Relaxed surfaces of Ni5GeAs (P63cm)

Miller indices refer to the conventional cell with roughly a = 6.8 Å, c = 12.4 Å. A slab's termination, or an adsorbate's site, needn't be the most stable one. Unless it was free, the lattice is the bulk crystal's, which may come from another functional.

A (10-10) slab with H added as an adsorbate (12 As, 12 Ge, 1 H and 60 Ni atoms), relaxed in r2SCAN with the first 42 atoms held:
85
Lattice="6.7266 0 0 0 12.4199 0 0 0 24.209" pbc="T T F"
As 0.009 3.314 5.796
Ge 2.311 6.174 5.847
As 6.718 9.524 5.796
Ge 4.415 12.384 5.847
Ni 4.605 2.401 5.927
Ni 2.121 8.611 5.927
Ni 2.437 3.758 6.012
Ni 4.857 4.934 6.007
Ni 4.29 9.968 6.012
Ni 1.87 11.144 6.007
Ni 6.72 0.963 6.088
Ni 0.006 7.173 6.088
Ni 2.527 1.127 6.514
Ni 4.199 7.337 6.514
Ni 0.747 5.022 7.253
Ni 5.98 11.232 7.253
Ni 0.86 2.462 7.884
As 3.347 2.811 7.909
Ni 3.307 5.248 7.919
Ni 5.866 8.672 7.884
As 3.379 9.021 7.909
Ni 3.42 11.458 7.919
Ni 5.127 1.105 7.965
Ge 5.628 6.17 8.006
Ni 1.599 7.315 7.965
Ge 1.098 12.38 8.006
Ni 5.453 3.745 8.05
Ni 1.274 9.955 8.05
Ni 2.483 1.198 9.438
Ni 4.243 7.408 9.438
Ni 2.284 3.748 9.717
Ni 4.443 9.958 9.717
Ni 0.006 0.927 9.913
As 0.003 3.356 9.91
Ge 2.232 6.153 9.877
Ni 6.72 7.137 9.913
As 6.723 9.566 9.91
Ge 4.494 12.363 9.877
Ni 4.616 2.388 10.1
Ni 2.11 8.598 10.1
Ni 4.46 5.026 10.175
Ni 2.267 11.236 10.175
Ni 1.078 5.019 11.522
Ni 5.666 11.235 11.511
Ni 1.246 2.389 11.604
Ni 5.481 8.595 11.606
Ni 3.36 0.921 11.79
As 3.363 3.352 11.797
Ge 5.598 6.147 11.832
Ni 3.363 7.123 11.792
As 3.368 9.556 11.79
Ge 1.134 12.361 11.848
Ni 5.642 3.744 12.003
Ni 1.101 9.966 12.013
Ni 5.847 1.201 12.268
Ni 0.887 7.4 12.259
Ni 1.764 1.144 13.742
Ni 2.073 3.742 13.651
Ge 2.26 6.16 13.703
Ni 4.964 7.314 13.741
Ni 4.639 9.941 13.652
Ge 4.471 12.368 13.663
Ni 4.206 2.443 13.817
As 6.685 2.797 13.831
Ni 6.671 5.245 13.791
Ni 2.512 8.632 13.799
As 0.013 9.006 13.794
Ni 0.017 11.448 13.804
Ni 2.542 11.207 14.17
Ni 4.123 5.009 14.409
Ni 0.829 7.33 15.194
Ni 5.876 1.119 15.287
Ni 3.375 0.89 15.636
Ni 3.37 7.165 15.622
Ni 5.8 3.779 15.712
Ni 1.499 4.932 15.701
Ni 0.98 9.976 15.656
Ni 5.053 11.221 15.728
Ni 1.262 2.392 15.785
Ni 5.477 8.651 15.767
As 3.331 9.536 15.846
Ge 1.124 12.367 15.799
As 3.377 3.31 15.892
Ge 5.652 6.197 15.858
H 4.803 0.338 16.396

A (10-10) slab with H added as an adsorbate (12 As, 12 Ge, 1 H and 60 Ni atoms), relaxed in r2SCAN with the first 42 atoms held:
85
Lattice="6.7266 0 0 0 12.4199 0 0 0 24.209" pbc="T T F"
As 0.009 3.314 5.796
Ge 2.311 6.174 5.847
As 6.718 9.524 5.796
Ge 4.415 12.384 5.847
Ni 4.605 2.401 5.927
Ni 2.121 8.611 5.927
Ni 2.437 3.758 6.012
Ni 4.857 4.934 6.007
Ni 4.29 9.968 6.012
Ni 1.87 11.144 6.007
Ni 6.72 0.963 6.088
Ni 0.006 7.173 6.088
Ni 2.527 1.127 6.514
Ni 4.199 7.337 6.514
Ni 0.747 5.022 7.253
Ni 5.98 11.232 7.253
Ni 0.86 2.462 7.884
As 3.347 2.811 7.909
Ni 3.307 5.248 7.919
Ni 5.866 8.672 7.884
As 3.379 9.021 7.909
Ni 3.42 11.458 7.919
Ni 5.127 1.105 7.965
Ge 5.628 6.17 8.006
Ni 1.599 7.315 7.965
Ge 1.098 12.38 8.006
Ni 5.453 3.745 8.05
Ni 1.274 9.955 8.05
Ni 2.483 1.198 9.438
Ni 4.243 7.408 9.438
Ni 2.284 3.748 9.717
Ni 4.443 9.958 9.717
Ni 0.006 0.927 9.913
As 0.003 3.356 9.91
Ge 2.232 6.153 9.877
Ni 6.72 7.137 9.913
As 6.723 9.566 9.91
Ge 4.494 12.363 9.877
Ni 4.616 2.388 10.1
Ni 2.11 8.598 10.1
Ni 4.46 5.026 10.175
Ni 2.267 11.236 10.175
Ni 5.677 11.232 11.497
Ni 1.26 2.402 11.607
Ni 1.19 5.025 11.598
Ni 5.48 8.584 11.612
Ni 3.362 0.946 11.813
As 3.376 3.378 11.806
Ge 5.612 6.148 11.83
Ni 3.354 7.118 11.792
As 3.369 9.55 11.792
Ge 1.143 12.373 11.836
Ni 5.683 3.751 11.96
Ni 1.103 9.963 12.007
Ni 5.849 1.206 12.251
Ni 0.89 7.397 12.278
Ni 4.644 9.955 13.642
Ni 2.109 3.742 13.693
Ge 2.286 6.154 13.733
Ge 4.485 12.385 13.685
Ni 1.71 1.149 13.754
Ni 4.261 2.495 13.819
As 6.709 2.831 13.807
Ni 6.65 5.243 13.795
Ni 4.914 7.273 13.753
Ni 2.513 8.657 13.814
As 0.007 9.004 13.782
Ni 0.036 11.458 13.776
Ni 2.568 11.229 14.249
Ni 4.035 5.021 14.713
Ni 5.902 1.135 15.196
Ni 0.833 7.335 15.173
Ni 3.347 0.895 15.569
Ni 3.346 7.241 15.659
Ni 0.96 9.974 15.654
Ni 5.22 11.166 15.692
Ni 5.836 3.767 15.776
Ni 1.458 4.924 15.765
Ni 5.487 8.632 15.756
Ge 1.069 12.367 15.824
Ni 1.272 2.394 15.867
Ge 5.676 6.215 15.882
As 3.366 9.601 15.861
As 3.45 3.188 15.965
H 0.534 3.667 16.639

A (10-10) slab with N added as an adsorbate (12 As, 12 Ge, 1 N and 60 Ni atoms), relaxed in r2SCAN with the first 42 atoms held:
85
Lattice="6.7266 0 0 0 12.4199 0 0 0 24.209" pbc="T T F"
As 0.009 3.314 5.796
Ge 2.311 6.174 5.847
As 6.718 9.524 5.796
Ge 4.415 12.384 5.847
Ni 4.605 2.401 5.927
Ni 2.121 8.611 5.927
Ni 2.437 3.758 6.012
Ni 4.857 4.934 6.007
Ni 4.29 9.968 6.012
Ni 1.87 11.144 6.007
Ni 6.72 0.963 6.088
Ni 0.006 7.173 6.088
Ni 2.527 1.127 6.514
Ni 4.199 7.337 6.514
Ni 0.747 5.022 7.253
Ni 5.98 11.232 7.253
Ni 0.86 2.462 7.884
As 3.347 2.811 7.909
Ni 3.307 5.248 7.919
Ni 5.866 8.672 7.884
As 3.379 9.021 7.909
Ni 3.42 11.458 7.919
Ni 5.127 1.105 7.965
Ge 5.628 6.17 8.006
Ni 1.599 7.315 7.965
Ge 1.098 12.38 8.006
Ni 5.453 3.745 8.05
Ni 1.274 9.955 8.05
Ni 2.483 1.198 9.438
Ni 4.243 7.408 9.438
Ni 2.284 3.748 9.717
Ni 4.443 9.958 9.717
Ni 0.006 0.927 9.913
As 0.003 3.356 9.91
Ge 2.232 6.153 9.877
Ni 6.72 7.137 9.913
As 6.723 9.566 9.91
Ge 4.494 12.363 9.877
Ni 4.616 2.388 10.1
Ni 2.11 8.598 10.1
Ni 4.46 5.026 10.175
Ni 2.267 11.236 10.175
Ni 1.247 2.35 11.633
Ni 1.121 5.038 11.558
Ni 5.459 8.645 11.628
Ni 5.493 11.242 11.621
Ni 3.359 0.944 11.727
As 3.352 3.345 11.818
Ge 5.622 6.198 11.778
Ni 3.355 7.102 11.786
As 3.357 9.588 11.835
Ge 1.106 12.379 11.866
Ni 5.73 3.676 11.963
Ni 1.034 9.98 11.974
Ni 0.874 7.468 12.241
Ni 5.84 1.202 12.37
Ni 4.103 5.051 13.27
Ge 4.275 12.285 13.57
Ni 1.903 3.676 13.675
Ge 2.124 6.115 13.669
Ni 5.035 7.378 13.745
Ni 2.074 0.842 13.836
Ni 6.604 5.281 13.754
Ni 2.642 8.521 13.775
As 0.048 9.018 13.83
Ni 4.639 9.985 13.831
Ni 0.012 11.483 13.792
Ni 4.054 2.42 13.92
As 6.415 2.894 14.018
Ni 5.694 0.968 15.264
Ni 5.052 4.251 15.387
Ni 1.091 7.466 15.374
Ni 3.549 6.551 15.512
Ni 1.118 2.241 15.618
Ni 1.18 9.945 15.553
Ni 3.327 11.178 15.609
Ni 1.326 5.04 15.714
Ni 5.493 8.643 15.837
Ge 1.164 12.293 15.82
As 3.009 3.477 15.94
Ge 5.913 6.304 15.9
As 3.171 8.83 16.044
Ni 5.791 11.101 16.031
Ni 3.277 1.151 16.056
N 4.557 12.355 16.269

A (10-10) slab with N added as an adsorbate (12 As, 12 Ge, 1 N and 60 Ni atoms), relaxed in r2SCAN with the first 42 atoms held:
85
Lattice="6.7266 0 0 0 12.4199 0 0 0 24.209" pbc="T T F"
As 0.009 3.314 5.796
Ge 2.311 6.174 5.847
As 6.718 9.524 5.796
Ge 4.415 12.384 5.847
Ni 4.605 2.401 5.927
Ni 2.121 8.611 5.927
Ni 2.437 3.758 6.012
Ni 4.857 4.934 6.007
Ni 4.29 9.968 6.012
Ni 1.87 11.144 6.007
Ni 6.72 0.963 6.088
Ni 0.006 7.173 6.088
Ni 2.527 1.127 6.514
Ni 4.199 7.337 6.514
Ni 0.747 5.022 7.253
Ni 5.98 11.232 7.253
Ni 0.86 2.462 7.884
As 3.347 2.811 7.909
Ni 3.307 5.248 7.919
Ni 5.866 8.672 7.884
As 3.379 9.021 7.909
Ni 3.42 11.458 7.919
Ni 5.127 1.105 7.965
Ge 5.628 6.17 8.006
Ni 1.599 7.315 7.965
Ge 1.098 12.38 8.006
Ni 5.453 3.745 8.05
Ni 1.274 9.955 8.05
Ni 2.483 1.198 9.438
Ni 4.243 7.408 9.438
Ni 2.284 3.748 9.717
Ni 4.443 9.958 9.717
Ni 0.006 0.927 9.913
As 0.003 3.356 9.91
Ge 2.232 6.153 9.877
Ni 6.72 7.137 9.913
As 6.723 9.566 9.91
Ge 4.494 12.363 9.877
Ni 4.616 2.388 10.1
Ni 2.11 8.598 10.1
Ni 4.46 5.026 10.175
Ni 2.267 11.236 10.175
Ni 1.029 5.03 11.475
Ni 5.668 11.229 11.511
Ni 1.227 2.377 11.634
Ni 5.469 8.614 11.608
Ni 3.357 0.934 11.764
As 3.352 3.354 11.793
Ni 3.382 7.116 11.829
As 3.361 9.554 11.81
Ge 1.123 12.364 11.833
Ge 5.585 6.179 11.851
Ni 5.624 3.73 11.99
Ni 1.095 9.963 11.971
Ni 5.805 1.136 12.307
Ni 0.877 7.437 12.256
Ni 4.665 10.064 13.617
Ni 2.084 3.738 13.66
Ni 6.709 5.224 13.743
Ge 2.183 6.148 13.661
Ge 4.234 12.362 13.72
Ni 1.86 1.024 13.763
Ni 4.182 2.429 13.824
As 6.718 2.783 13.756
Ni 4.224 5.074 13.781
Ni 5.113 7.452 13.827
As 0.059 9.103 13.783
Ni 0.055 11.472 13.816
Ni 2.634 8.618 13.867
Ni 5.919 1.08 15.078
Ni 0.78 7.418 15.181
Ni 2.786 10.909 15.151
Ni 5.596 3.746 15.537
Ni 3.355 6.785 15.566
Ni 3.403 0.989 15.713
Ni 1.194 2.42 15.736
Ni 1.39 4.978 15.708
Ge 5.634 6.088 15.731
As 3.266 3.423 15.809
Ni 4.713 8.876 15.839
Ni 5.083 11.374 15.849
Ge 1.164 0.032 15.854
Ni 0.499 10.1 15.979
As 2.433 8.795 16.313
N 5.644 10.024 16.74

A (10-10) slab (12 As, 12 Ge and 60 Ni atoms), relaxed in r2SCAN with the first 42 atoms held:
84
Lattice="6.7266 0 0 0 12.4199 0 0 0 24.209" pbc="T T F"
As 0.009 3.314 5.796
Ge 2.311 6.174 5.847
As 6.718 9.524 5.796
Ge 4.415 12.384 5.847
Ni 4.605 2.401 5.927
Ni 2.121 8.611 5.927
Ni 2.437 3.758 6.012
Ni 4.857 4.934 6.007
Ni 4.29 9.968 6.012
Ni 1.87 11.144 6.007
Ni 6.72 0.963 6.088
Ni 0.006 7.173 6.088
Ni 2.527 1.127 6.514
Ni 4.199 7.337 6.514
Ni 0.747 5.022 7.253
Ni 5.98 11.232 7.253
Ni 0.86 2.462 7.884
As 3.347 2.811 7.909
Ni 3.307 5.248 7.919
Ni 5.866 8.672 7.884
As 3.379 9.021 7.909
Ni 3.42 11.458 7.919
Ni 5.127 1.105 7.965
Ge 5.628 6.17 8.006
Ni 1.599 7.315 7.965
Ge 1.098 12.38 8.006
Ni 5.453 3.745 8.05
Ni 1.274 9.955 8.05
Ni 2.483 1.198 9.438
Ni 4.243 7.408 9.438
Ni 2.284 3.748 9.717
Ni 4.443 9.958 9.717
Ni 0.006 0.927 9.913
As 0.003 3.356 9.91
Ge 2.232 6.153 9.877
Ni 6.72 7.137 9.913
As 6.723 9.566 9.91
Ge 4.494 12.363 9.877
Ni 4.616 2.388 10.1
Ni 2.11 8.598 10.1
Ni 4.46 5.026 10.175
Ni 2.267 11.236 10.175
Ni 1.105 5.026 11.539
Ni 5.628 11.236 11.535
Ni 1.253 2.389 11.608
Ni 5.473 8.598 11.608
Ni 3.368 0.927 11.797
As 3.367 3.356 11.799
Ge 5.598 6.152 11.831
Ni 3.358 7.136 11.796
As 3.36 9.566 11.798
Ge 1.13 12.363 11.831
Ni 5.65 3.75 11.988
Ni 1.078 9.959 11.99
Ni 5.845 1.198 12.268
Ni 0.882 7.408 12.269
Ni 1.762 1.106 13.744
Ni 2.088 3.745 13.66
Ge 2.265 6.172 13.704
Ni 4.963 7.314 13.744
Ni 4.64 9.956 13.659
Ge 4.464 12.382 13.704
Ni 4.226 2.465 13.825
As 6.709 2.81 13.8
Ni 6.671 5.248 13.79
Ni 2.503 8.673 13.823
As 0.018 9.019 13.799
Ni 0.055 11.458 13.789
Ni 4.107 5.024 14.462
Ni 2.617 11.234 14.45
Ni 5.89 1.13 15.2
Ni 0.838 7.339 15.2
Ni 3.355 0.964 15.619
Ni 3.372 7.177 15.621
Ni 5.801 3.758 15.697
Ni 1.497 4.938 15.704
Ni 0.928 9.968 15.694
Ni 5.231 11.148 15.704
Ni 1.241 2.403 15.783
Ni 5.487 8.614 15.781
As 3.371 3.314 15.914
Ge 5.677 6.176 15.861
As 3.357 9.528 15.91
Ge 1.052 12.384 15.859

A (10-12) slab (18 As, 18 Ge and 90 Ni atoms), relaxed in r2SCAN with the first 46 atoms held:
126
Lattice="6.7266 0 0 0 17.0293 0 0 0 25.9794" pbc="T T F"
Ni 4.634 8.311 10.492
Ni 5.455 16.826 10.492
Ni 2.118 2.736 11.239
Ni 1.245 11.25 11.239
Ni 5.098 5.945 11.291
Ni 4.991 14.46 11.291
As 3.363 0.343 11.361
As 0 8.857 11.361
Ni 1.042 0.53 11.724
Ni 2.321 9.045 11.724
Ge 4.474 3.717 11.839
Ge 5.616 12.231 11.839
Ni 0.821 6.805 12.098
Ni 2.542 15.32 12.098
Ni 5.481 1.702 12.341
Ni 4.609 10.217 12.341
Ni 2.496 4.917 12.387
As 3.363 7.11 12.384
Ni 0.868 13.431 12.387
As 0 15.625 12.384
Ni 0 4.373 12.479
Ni 3.363 12.888 12.479
Ni 5.448 7.81 13.04
Ni 4.642 16.324 13.04
Ge 1.111 2.364 13.281
Ge 2.252 10.878 13.281
Ni 4.634 5.299 13.704
Ni 5.455 13.813 13.704
Ni 2.491 0.226 13.914
Ni 3.363 3.045 13.896
Ni 0.872 8.741 13.914
Ni 0 11.559 13.896
Ni 0 0.374 14.053
Ni 3.363 8.889 14.053
As 0 6.2 14.193
As 3.363 14.715 14.193
Ni 5.859 2.987 14.444
Ni 2.321 6.574 14.357
Ni 4.231 11.502 14.444
Ni 1.042 15.089 14.357
Ge 4.505 1.047 14.684
Ni 1.271 4.326 14.741
Ge 5.585 9.562 14.684
Ni 2.092 12.84 14.741
Ni 4.609 7.265 15.487
Ni 5.481 15.779 15.487
As 0.225 4.125 7.098
As 3.138 12.639 7.098
Ni 1.478 1.52 7.181
Ni 1.885 10.034 7.181
Ni 6.31 6.266 7.454
Ni 3.78 14.781 7.454
Ge 1.27 7.804 7.586
Ge 2.094 16.319 7.586
As 3.511 2.426 7.831
Ni 4.69 4.383 7.753
As 6.579 10.941 7.831
Ni 5.4 12.898 7.753
Ni 5.894 2.202 7.914
Ni 4.196 10.717 7.914
Ni 4.281 0.222 8.195
Ni 1.953 5.624 8.156
Ni 5.809 8.736 8.195
Ni 1.41 14.138 8.156
Ni 3.37 8.46 8.343
Ni 6.72 16.975 8.343
Ge 4.475 6.433 8.849
Ge 5.614 14.948 8.849
Ni 1.461 3.242 8.866
Ni 1.903 11.756 8.866
Ni 2.113 0.811 9.458
Ni 1.25 9.326 9.458
Ni 0.039 7.06 9.735
Ni 3.324 15.575 9.735
Ni 3.426 4.445 9.824
Ni 6.664 12.96 9.824
Ni 5.951 3.975 9.898
Ni 4.139 12.489 9.898
As 6.711 1.72 10.022
Ni 4.288 2.051 10.034
As 3.379 10.235 10.022
Ni 5.802 10.566 10.034
Ni 2.533 6.98 10.182
Ni 0.83 15.495 10.182
Ge 1.178 5.045 10.44
Ge 2.185 13.56 10.44
Ni 1.746 1.978 15.58
As 3.373 4.845 15.625
Ni 1.617 10.493 15.58
As 6.716 13.36 15.625
Ni 5.777 5.074 15.967
Ge 2.177 8.234 16.046
Ni 4.313 13.589 15.967
Ge 1.186 16.748 16.046
Ni 4.026 2.779 16.358
Ni 6.064 11.293 16.358
Ni 5.946 1.032 16.482
Ni 4.144 9.546 16.482
Ni 3.408 0.358 16.634
Ni 1.523 6.028 16.635
Ni 6.682 8.873 16.634
Ni 1.841 14.543 16.635
As 0.086 3.154 16.741
As 3.277 11.669 16.741
Ni 2.126 3.605 17.7
Ge 5.613 6.859 17.668
Ni 1.237 12.119 17.7
Ge 4.477 15.373 17.668
Ni 4.128 5.031 17.858
Ni 3.308 7.447 17.916
Ni 5.961 13.546 17.858
Ni 0.056 15.961 17.916
Ni 1.081 1.183 18.013
Ni 2.282 9.697 18.013
Ni 6.719 4.916 18.285
Ni 3.371 13.431 18.285
Ni 5.29 2.856 18.395
Ni 4.8 11.371 18.395
Ni 0.914 7.65 18.503
Ni 2.45 16.165 18.503
Ni 5.021 0.414 18.551
Ni 5.069 8.928 18.551
As 3.201 1.755 18.654
As 0.163 10.269 18.654
Ge 2.126 5.666 18.942
Ge 1.237 14.18 18.942

A (10-12) slab (18 As, 18 Ge and 90 Ni atoms), relaxed in r2SCAN with the first 62 atoms held:
126
Lattice="6.7266 0 0 0 17.0293 0 0 0 25.9794" pbc="T T F"
As 0.225 4.125 5.848
As 3.138 12.639 5.848
Ni 1.478 1.52 5.931
Ni 1.885 10.034 5.931
Ni 6.31 6.266 6.204
Ni 3.78 14.781 6.204
Ge 1.27 7.804 6.336
Ge 2.094 16.319 6.336
Ni 4.69 4.383 6.503
Ni 5.4 12.898 6.503
As 3.511 2.426 6.581
As 6.579 10.941 6.581
Ni 5.894 2.202 6.664
Ni 4.196 10.717 6.664
Ni 4.281 0.222 6.945
Ni 1.953 5.624 6.906
Ni 5.809 8.736 6.945
Ni 1.41 14.138 6.906
Ni 3.37 8.46 7.093
Ni 6.72 16.975 7.093
Ni 1.461 3.242 7.616
Ge 4.475 6.433 7.599
Ni 1.903 11.756 7.616
Ge 5.614 14.948 7.599
Ni 2.113 0.811 8.208
Ni 1.25 9.326 8.208
Ni 0.039 7.06 8.485
Ni 3.324 15.575 8.485
Ni 5.951 3.975 8.648
Ni 3.426 4.445 8.574
Ni 4.139 12.489 8.648
Ni 6.664 12.96 8.574
As 6.711 1.72 8.772
Ni 4.288 2.051 8.784
As 3.379 10.235 8.772
Ni 5.802 10.566 8.784
Ni 2.533 6.98 8.932
Ni 0.83 15.495 8.932
Ge 1.178 5.045 9.19
Ni 4.634 8.311 9.242
Ge 2.185 13.56 9.19
Ni 5.455 16.826 9.242
Ni 2.118 2.736 9.989
Ni 5.098 5.945 10.041
Ni 1.245 11.25 9.989
Ni 4.991 14.46 10.041
As 3.363 0.343 10.111
As 0 8.857 10.111
Ni 1.042 0.53 10.474
Ni 2.321 9.045 10.474
Ge 4.474 3.717 10.589
Ge 5.616 12.231 10.589
Ni 0.821 6.805 10.848
Ni 2.542 15.32 10.848
Ni 5.481 1.702 11.091
Ni 2.496 4.917 11.137
As 3.363 7.11 11.134
Ni 4.609 10.217 11.091
Ni 0.868 13.431 11.137
As 0 15.625 11.134
Ni 0 4.373 11.229
Ni 3.363 12.888 11.229
Ni 5.453 7.795 11.78
Ni 4.637 16.31 11.78
Ge 1.1 2.35 12.051
Ge 2.263 10.864 12.051
Ni 4.628 5.28 12.48
Ni 5.461 13.795 12.48
Ni 3.351 3.036 12.624
Ni 0.012 11.551 12.624
Ni 2.479 0.225 12.66
Ni 0.884 8.74 12.66
Ni 6.718 0.341 12.788
Ni 3.372 8.856 12.788
As 0.001 6.184 12.935
As 3.362 14.699 12.935
Ni 2.324 6.554 13.081
Ni 1.039 15.069 13.081
Ge 4.502 1.072 13.349
Ni 5.883 2.979 13.285
Ge 5.588 9.586 13.349
Ni 4.206 11.494 13.285
Ni 1.29 4.309 13.446
Ni 2.074 12.824 13.446
Ni 1.723 1.969 14.335
Ni 4.716 7.257 14.269
Ni 1.641 10.484 14.335
Ni 5.374 15.772 14.269
As 3.375 4.831 14.381
As 6.715 13.345 14.381
Ni 5.806 5.055 14.734
Ni 4.284 13.569 14.734
Ge 2.185 8.214 14.78
Ge 1.178 16.728 14.78
Ni 3.994 2.75 15.094
Ni 6.096 11.265 15.094
Ni 5.926 1.019 15.183
Ni 4.164 9.533 15.183
Ni 3.412 0.33 15.32
Ni 6.678 8.844 15.32
Ni 1.53 6.002 15.377
Ni 1.833 14.517 15.377
As 0.088 3.129 15.543
As 3.275 11.644 15.543
Ge 5.637 6.838 16.443
Ge 4.453 15.353 16.443
Ni 2.137 3.58 16.488
Ni 1.226 12.094 16.488
Ni 4.129 5.027 16.595
Ni 3.324 7.43 16.635
Ni 5.961 13.541 16.595
Ni 0.04 15.945 16.635
Ni 1.023 1.17 16.758
Ni 2.34 9.685 16.758
Ni 5.225 2.858 17.137
Ni 0.005 4.898 17.056
Ni 4.865 11.373 17.137
Ni 3.358 13.413 17.056
Ni 0.935 7.663 17.23
Ni 2.428 16.177 17.23
Ni 5.02 0.408 17.261
Ni 5.07 8.922 17.261
As 3.16 1.682 17.388
As 0.203 10.196 17.388
Ge 2.137 5.668 17.691
Ge 1.226 14.182 17.691

A (10-12) slab with H added as an adsorbate (18 As, 18 Ge, 1 H and 90 Ni atoms), relaxed in r2SCAN with the first 62 atoms held:
127
Lattice="6.7266 0 0 0 17.0293 0 0 0 25.9794" pbc="T T F"
As 0.225 4.125 5.848
As 3.138 12.639 5.848
Ni 1.478 1.52 5.931
Ni 1.885 10.034 5.931
Ni 6.31 6.266 6.204
Ni 3.78 14.781 6.204
Ge 1.27 7.804 6.336
Ge 2.094 16.319 6.336
Ni 4.69 4.383 6.503
Ni 5.4 12.898 6.503
As 3.511 2.426 6.581
As 6.579 10.941 6.581
Ni 5.894 2.202 6.664
Ni 4.196 10.717 6.664
Ni 4.281 0.222 6.945
Ni 1.953 5.624 6.906
Ni 5.809 8.736 6.945
Ni 1.41 14.138 6.906
Ni 3.37 8.46 7.093
Ni 6.72 16.975 7.093
Ni 1.461 3.242 7.616
Ge 4.475 6.433 7.599
Ni 1.903 11.756 7.616
Ge 5.614 14.948 7.599
Ni 2.113 0.811 8.208
Ni 1.25 9.326 8.208
Ni 0.039 7.06 8.485
Ni 3.324 15.575 8.485
Ni 5.951 3.975 8.648
Ni 3.426 4.445 8.574
Ni 4.139 12.489 8.648
Ni 6.664 12.96 8.574
As 6.711 1.72 8.772
Ni 4.288 2.051 8.784
As 3.379 10.235 8.772
Ni 5.802 10.566 8.784
Ni 2.533 6.98 8.932
Ni 0.83 15.495 8.932
Ge 1.178 5.045 9.19
Ni 4.634 8.311 9.242
Ge 2.185 13.56 9.19
Ni 5.455 16.826 9.242
Ni 2.118 2.736 9.989
Ni 5.098 5.945 10.041
Ni 1.245 11.25 9.989
Ni 4.991 14.46 10.041
As 3.363 0.343 10.111
As 0 8.857 10.111
Ni 1.042 0.53 10.474
Ni 2.321 9.045 10.474
Ge 4.474 3.717 10.589
Ge 5.616 12.231 10.589
Ni 0.821 6.805 10.848
Ni 2.542 15.32 10.848
Ni 5.481 1.702 11.091
Ni 2.496 4.917 11.137
As 3.363 7.11 11.134
Ni 4.609 10.217 11.091
Ni 0.868 13.431 11.137
As 0 15.625 11.134
Ni 0 4.373 11.229
Ni 3.363 12.888 11.229
Ni 5.448 7.812 11.75
Ni 4.63 16.298 11.796
Ge 1.095 2.363 12.046
Ge 2.249 10.866 12.048
Ni 4.664 5.285 12.476
Ni 5.485 13.809 12.464
Ni 2.482 0.296 12.6
Ni 3.366 3.032 12.619
Ni 0.017 11.576 12.633
Ni 6.713 0.343 12.765
Ni 0.879 8.609 12.757
Ni 3.368 8.861 12.803
As 3.375 14.67 12.932
As 0.035 6.221 12.952
Ni 2.397 6.531 13.105
Ni 1.049 15.064 13.105
Ni 4.213 11.491 13.233
Ni 5.894 2.981 13.304
Ge 5.602 9.594 13.339
Ge 4.51 1.066 13.352
Ni 1.299 4.326 13.425
Ni 2.074 12.823 13.517
Ni 4.834 7.285 14.222
Ni 1.738 1.999 14.326
Ni 1.646 10.461 14.302
Ni 5.454 15.751 14.293
As 3.433 4.774 14.359
As 0.013 13.406 14.441
Ni 5.853 5.06 14.74
Ni 4.394 13.521 14.702
Ge 1.167 16.794 14.728
Ge 2.209 8.176 14.818
Ni 3.978 2.699 15.125
Ni 6.036 11.291 15.067
Ni 5.931 1.046 15.18
Ni 4.19 9.492 15.211
Ni 3.414 0.278 15.299
Ni 6.705 8.879 15.322
Ni 2.3 14.817 15.283
Ni 1.671 5.916 15.404
As 3.362 11.613 15.479
As 0.144 3.149 15.567
Ni 1.292 12.259 16.171
Ge 5.675 6.841 16.427
Ge 4.489 15.373 16.452
Ni 2.178 3.561 16.585
Ni 4.156 5.036 16.582
Ni 0.098 15.953 16.585
Ni 1.048 1.189 16.739
Ni 3.39 7.459 16.677
Ni 2.318 9.714 16.732
Ni 5.943 13.534 16.744
Ni 5.251 2.872 17.125
Ni 0.053 4.92 17.066
Ni 3.422 13.396 17.054
Ni 0.992 7.631 17.169
As 0.209 10.398 17.232
Ni 4.79 11.318 17.225
Ni 5.068 0.415 17.26
Ni 5.187 8.93 17.269
Ni 2.479 16.265 17.319
As 3.194 1.653 17.422
Ge 1.315 14.221 17.547
Ge 2.194 5.679 17.729
H 4.771 12.826 17.893
